Relaxed structures: P-6m2 ZrTe(10-10) on Fm-3m TiN(100)

5 cells of ZrTe(10-10) on 8 of TiN(100), with [1-21-6] along [001]; the film is strained by +0.0% and −2.3% in the plane and +1.3% along its normal. The learned potential PET-MAD placed the film on the substrate, for up to three pairs of terminations. DFT then relaxed up to 6 Å on each side of the interface, with the rest of the substrate held and the rest of the film rigid, and the same atoms of each slab alone.

The interface (48 N, 20 Te, 48 Ti and 20 Zr atoms), relaxed in r2SCAN+rVV10:
136
Lattice="5.9858 5.9858 0 -5.9858 5.9858 0 0 0 38.4" pbc="T T F"
N -2.991 2.993 6.887
N 0.001 2.993 6.887
N -5.984 5.985 6.887
N -2.992 5.985 6.887
N 0.001 5.985 6.887
N 2.994 5.985 6.887
N -2.992 8.978 6.887
N 0.001 8.978 6.887
Ti -1.496 4.487 7.069
Ti 1.496 4.487 7.069
Ti -4.489 7.48 7.069
Ti -1.496 7.48 7.069
Ti 1.496 7.48 7.069
Ti 4.489 7.48 7.069
Ti -1.496 10.473 7.069
Ti 1.496 10.473 7.069
N -1.497 4.488 9.05
N 1.496 4.488 9.05
N -4.49 7.481 9.05
N -1.497 7.481 9.05
N 1.496 7.481 9.05
N 4.489 7.481 9.05
N -1.497 10.473 9.05
N 1.496 10.473 9.05
Ti -0.002 2.991 9.07
Ti 2.991 2.991 9.07
Ti -2.995 5.984 9.07
Ti -0.002 5.984 9.07
Ti 2.991 5.984 9.07
Ti 5.984 5.984 9.07
Ti -0.002 8.977 9.07
Ti 2.991 8.977 9.07
Ti 1.494 1.496 11.15
N -0.001 2.992 11.18
N 2.992 2.992 11.18
Ti -1.499 4.489 11.15
Ti 1.494 4.489 11.15
Ti 4.487 4.489 11.15
N -2.993 5.984 11.18
N -0.001 5.984 11.18
N 2.992 5.984 11.18
N 5.985 5.984 11.18
Ti -1.499 7.482 11.15
Ti 1.494 7.482 11.15
Ti 4.487 7.482 11.15
N -0.001 8.977 11.18
N 2.992 8.977 11.18
Ti 1.494 10.475 11.15
N 1.494 10.476 13.239
N 1.494 1.498 13.253
Ti -2.996 2.998 13.298
Ti -0.004 2.989 13.307
N -1.495 4.491 13.252
N 1.495 4.49 13.262
N 4.485 4.489 13.252
Ti -3 5.982 13.299
Ti -0.005 5.987 13.307
Ti 2.994 5.989 13.307
N -1.498 7.481 13.253
N 1.496 7.478 13.252
N 4.488 7.481 13.252
Ti -2.991 8.976 13.307
Ti 0.004 8.98 13.298
Ti 0 11.965 13.299
Ti 1.495 10.472 15.344
Ti -1.497 1.498 15.373
Ti 1.488 1.522 15.375
N -2.993 2.994 15.418
N -0.005 2.996 15.436
N 2.988 2.989 15.436
Ti -1.474 4.494 15.374
Ti 1.496 4.486 15.398
Ti 4.463 4.478 15.374
N -2.997 5.987 15.419
N 0.002 5.989 15.436
N 2.995 5.982 15.435
N 5.983 5.983 15.418
Ti -1.5 7.484 15.373
Ti 1.502 7.46 15.373
N 0 8.976 15.418
Ti -5.975 5.982 17.404
Ti -2.998 5.97 17.404
Ti 0.001 8.991 17.405
Ti 2.978 8.981 17.404
N 1.494 10.473 17.444
N -1.498 1.497 17.494
N 1.475 1.482 17.498
Ti -0.037 3.001 17.469
N -1.512 4.509 17.496
N 1.495 4.49 17.547
Ti 0.007 6.021 17.466
Ti 3.026 5.979 17.465
N -1.498 7.481 17.493
N 1.515 7.494 17.494
Ti -3.003 8.943 17.471
N -1.486 10.455 17.497
Te -0.853 3.284 20.521
Te 3.881 5.746 20.522
Te 0.281 6.884 20.519
Te -3.241 8.139 20.518
Te -4.468 4.52 20.577
Zr 0.321 0.916 21.788
Zr 1.514 4.518 21.803
Zr -2.082 5.704 21.79
Zr 2.706 8.117 21.786
Zr -0.873 9.317 21.788
Te 0.915 2.717 23.963
Te -2.673 3.916 23.968
Te 2.112 6.318 23.963
Te -1.479 7.511 23.959
Te -0.286 11.104 23.968
Zr -1.479 1.525 25.069
Zr 3.305 3.921 25.066
Zr -0.278 5.115 25.066
Zr -3.872 6.311 25.066
Zr 0.914 8.71 25.066
Te -0.881 3.321 27.285
Te -4.473 4.518 27.285
Te 3.907 5.715 27.285
Te 0.316 6.912 27.285
Te -3.276 8.109 27.285
Zr 0.316 0.926 28.415
Zr 1.513 4.518 28.415
Zr -2.079 5.715 28.415
Zr 2.71 8.109 28.415
Zr -0.881 9.306 28.415
Te 0.911 2.725 30.639
Te -2.68 3.922 30.639
Te 2.108 6.316 30.639
Te -1.483 7.513 30.639
Te -0.286 11.105 30.639
Zr -1.485 1.529 31.505
Zr 3.304 3.923 31.505
Zr -0.288 5.12 31.505
Zr -3.879 6.317 31.505
Zr 0.909 8.711 31.505

The strained slab of P-6m2 ZrTe(10-10) alone (20 Te and 20 Zr atoms), relaxed in r2SCAN+rVV10:
40
Lattice="5.9858 5.9858 0 -5.9858 5.9858 0 0 0 25.6" pbc="T T F"
Te -0.88 3.321 7.348
Te -4.472 4.518 7.348
Te 3.908 5.715 7.348
Te 0.317 6.912 7.348
Te -3.275 8.109 7.348
Zr 0.317 0.926 8.594
Zr 1.514 4.518 8.594
Zr -2.078 5.715 8.594
Zr 2.711 8.109 8.594
Zr -0.88 9.306 8.594
Te 0.915 2.722 10.772
Te -2.676 3.919 10.772
Te 2.113 6.313 10.772
Te -1.479 7.511 10.772
Te -0.282 11.102 10.772
Zr -1.479 1.525 11.875
Zr 3.31 3.919 11.875
Zr -0.282 5.116 11.875
Zr -3.873 6.313 11.875
Zr 0.915 8.708 11.875
Te -0.881 3.321 14.09
Te -4.472 4.518 14.09
Te 3.908 5.715 14.09
Te 0.316 6.912 14.09
Te -3.275 8.109 14.09
Zr 0.316 0.926 15.22
Zr 1.513 4.518 15.22
Zr -2.078 5.715 15.22
Zr 2.711 8.109 15.22
Zr -0.881 9.306 15.22
Te 0.911 2.724 17.444
Te -2.68 3.922 17.444
Te 2.109 6.316 17.444
Te -1.483 7.513 17.444
Te -0.286 11.105 17.444
Zr -1.484 1.528 18.31
Zr 3.304 3.923 18.31
Zr -0.287 5.12 18.31
Zr -3.879 6.317 18.31
Zr 0.91 8.711 18.31
